Relaxed structures from a DFT study of these cases:
- the reaction C2H3O2* → C2H3O* + O* at a full inhibitor layer of acetic acid (bound by AcOH → C2H3O2* + ½ H2; 5.6 per nm²) on bare TiN(100)
- the reaction C2H3O2* → CH3* + CO2 at a full inhibitor layer of acetic acid (bound by AcOH → C2H3O2* + ½ H2; 5.6 per nm²) on bare TiN(100)

They can include metastable forms and reference structures, such as a clean host or a free molecule. Learned potentials proposed many of the starting structures, and made any amorphous part.

A slab (C19H30N80O18Ti80), relaxed in r2SCAN+rVV10 with the first 80 atoms held:
227
Lattice="13.3585 0 0 0 13.3585 0 0 0 27.5" pbc="T T F"
N 0 0 6
N 6.679 0 6
Ti 4.676 0.668 6
Ti 11.355 0.668 6
N 2.672 1.336 6
N 9.351 1.336 6
Ti 0.668 2.004 6
Ti 7.347 2.004 6
N 5.343 2.672 6
N 12.023 2.672 6
Ti 3.34 3.34 6
Ti 10.019 3.34 6
N 1.336 4.008 6
N 8.015 4.008 6
Ti 6.011 4.676 6
Ti 12.691 4.676 6
N 4.008 5.343 6
N 10.687 5.343 6
Ti 2.004 6.011 6
Ti 8.683 6.011 6
N 0 6.679 6
N 6.679 6.679 6
Ti 4.676 7.347 6
Ti 11.355 7.347 6
N 2.672 8.015 6
N 9.351 8.015 6
Ti 0.668 8.683 6
Ti 7.347 8.683 6
N 5.343 9.351 6
N 12.023 9.351 6
Ti 3.34 10.019 6
Ti 10.019 10.019 6
N 1.336 10.687 6
N 8.015 10.687 6
Ti 6.011 11.355 6
Ti 12.691 11.355 6
N 4.008 12.023 6
N 10.687 12.023 6
Ti 2.004 12.691 6
Ti 8.683 12.691 6
Ti 0 0 8.112
Ti 6.679 0 8.112
N 4.676 0.668 8.112
N 11.355 0.668 8.112
Ti 2.672 1.336 8.112
Ti 9.351 1.336 8.112
N 0.668 2.004 8.112
N 7.347 2.004 8.112
Ti 5.343 2.672 8.112
Ti 12.023 2.672 8.112
N 3.34 3.34 8.112
N 10.019 3.34 8.112
Ti 1.336 4.008 8.112
Ti 8.015 4.008 8.112
N 6.011 4.676 8.112
N 12.691 4.676 8.112
Ti 4.008 5.343 8.112
Ti 10.687 5.343 8.112
N 2.004 6.011 8.112
N 8.683 6.011 8.112
Ti 0 6.679 8.112
Ti 6.679 6.679 8.112
N 4.676 7.347 8.112
N 11.355 7.347 8.112
Ti 2.672 8.015 8.112
Ti 9.351 8.015 8.112
N 0.668 8.683 8.112
N 7.347 8.683 8.112
Ti 5.343 9.351 8.112
Ti 12.023 9.351 8.112
N 3.34 10.019 8.112
N 10.019 10.019 8.112
Ti 1.336 10.687 8.112
Ti 8.015 10.687 8.112
N 6.011 11.355 8.112
N 12.691 11.355 8.112
Ti 4.008 12.023 8.112
Ti 10.687 12.023 8.112
N 2.004 12.691 8.112
N 8.683 12.691 8.112
Ti 4.677 0.673 10.224
Ti 11.35 0.658 10.228
Ti 0.662 2.011 10.226
Ti 7.362 2 10.228
Ti 3.344 3.346 10.22
Ti 10.031 3.357 10.235
Ti 6.014 4.68 10.212
Ti 12.675 4.68 10.242
N 10.689 5.343 10.239
Ti 1.995 6.009 10.233
Ti 8.697 5.982 10.227
Ti 11.372 7.318 10.228
Ti 4.664 7.353 10.222
N 9.351 8.008 10.233
Ti 0.664 8.689 10.23
Ti 7.324 8.682 10.219
Ti 3.343 10.023 10.236
Ti 10.021 10.031 10.214
Ti 6.012 11.357 10.217
Ti 12.692 11.353 10.218
Ti 2.009 12.698 10.221
Ti 8.679 12.684 10.232
N 0.002 0.001 10.254
N 6.681 0.001 10.257
N 2.671 1.344 10.254
N 9.356 1.335 10.265
N 5.35 2.672 10.25
N 12.021 2.669 10.264
N 1.332 4.009 10.264
N 8.017 4 10.255
N 4.006 5.348 10.253
N 0.005 6.679 10.265
N 6.681 6.678 10.253
N 2.665 8.019 10.262
N 12.019 9.345 10.257
N 5.337 9.354 10.253
N 1.339 10.69 10.257
N 8.013 10.682 10.252
N 4.008 12.026 10.255
N 10.684 12.021 10.253
N 6.015 4.678 12.24
Ti 9.346 7.997 12.209
N 6.013 11.353 12.248
N 11.366 0.63 12.29
N 4.668 0.704 12.285
N 0.647 1.991 12.295
N 7.365 1.971 12.291
N 3.371 3.358 12.293
N 10.011 3.363 12.299
N 2.018 5.989 12.295
N 4.661 7.377 12.288
N 11.352 7.351 12.336
N 7.358 8.646 12.288
N 0.651 8.717 12.301
N 9.986 9.99 12.282
N 12.688 11.349 12.251
N 2.033 12.714 12.283
Ti 9.358 1.311 12.381
Ti 2.677 1.359 12.363
Ti 5.353 2.678 12.354
Ti 12.019 2.665 12.378
Ti 1.345 4.001 12.377
Ti 8.015 4.007 12.363
N 12.692 4.672 12.361
Ti 4.014 5.35 12.357
N 8.678 6.011 12.354
Ti 0.004 6.684 12.385
Ti 6.671 6.676 12.359
Ti 2.665 8.033 12.379
Ti 5.344 9.354 12.366
Ti 12.014 9.361 12.366
N 3.339 10.031 12.365
Ti 1.338 10.699 12.37
Ti 8.006 10.67 12.36
Ti 4.011 12.036 12.363
Ti 10.677 12.001 12.365
N 8.68 12.678 12.366
Ti 0.001 13.348 12.359
Ti 6.685 13.353 12.369
Ti 10.684 5.351 12.551
O 9.694 1.47 14.392
O 2.551 1.683 14.395
O 11.727 2.426 14.384
O 5.669 2.8 14.385
O 1.535 3.69 14.388
O 7.684 3.793 14.37
O 4.323 5.539 14.38
O 6.328 6.556 14.381
O 0.348 6.85 14.386
O 2.355 7.861 14.393
O 5.681 9.504 14.39
O 11.781 9.647 14.388
O 7.732 10.428 14.389
O 1.212 11.05 14.383
O 10.819 11.678 14.383
O 4.292 12.267 14.381
O 0.206 13.059 14.379
O 6.325 13.227 14.39
C 10.648 5.445 14.675
C 10.725 1.924 14.968
C 2.073 2.704 14.968
C 6.718 3.222 14.952
H 9.808 4.854 15.049
C 5.286 6.123 14.954
H 10.541 6.481 15.015
C 1.361 7.33 14.969
C 6.723 9.926 14.966
C 11.25 10.642 14.964
C 0.797 12.099 14.952
C 5.266 12.832 14.956
H 11.592 5.049 15.06
C 6.857 3.002 16.43
C 5.167 6.356 16.432
C 1.065 12.227 16.424
C 5.133 13.081 16.431
H 4.582 0.661 16.543
C 10.752 1.898 16.468
C 2.187 2.779 16.464
C 1.4 7.228 16.465
C 6.788 9.8 16.462
C 11.087 10.578 16.455
H 2.084 12.612 16.52
H 7.403 2.063 16.558
H 4.674 7.324 16.558
H 3.125 3.294 16.691
H 1.88 6.277 16.713
H 7.316 8.871 16.696
H 10.045 10.317 16.658
H 11.77 1.738 16.819
H 10.424 2.878 16.824
H 10.078 1.134 16.851
H 2.222 1.784 16.902
H 5.884 2.906 16.908
H 1.366 3.362 16.878
H 7.445 3.799 16.881
H 4.545 5.594 16.897
H 6.149 6.404 16.898
H 0.39 7.215 16.87
H 1.992 8.036 16.89
H 5.789 9.745 16.889
H 11.734 9.819 16.887
H 7.352 10.628 16.888
H 1.024 11.254 16.908
H 11.272 11.557 16.896
H 4.557 12.287 16.903
H 0.377 12.932 16.887
H 6.108 13.192 16.9
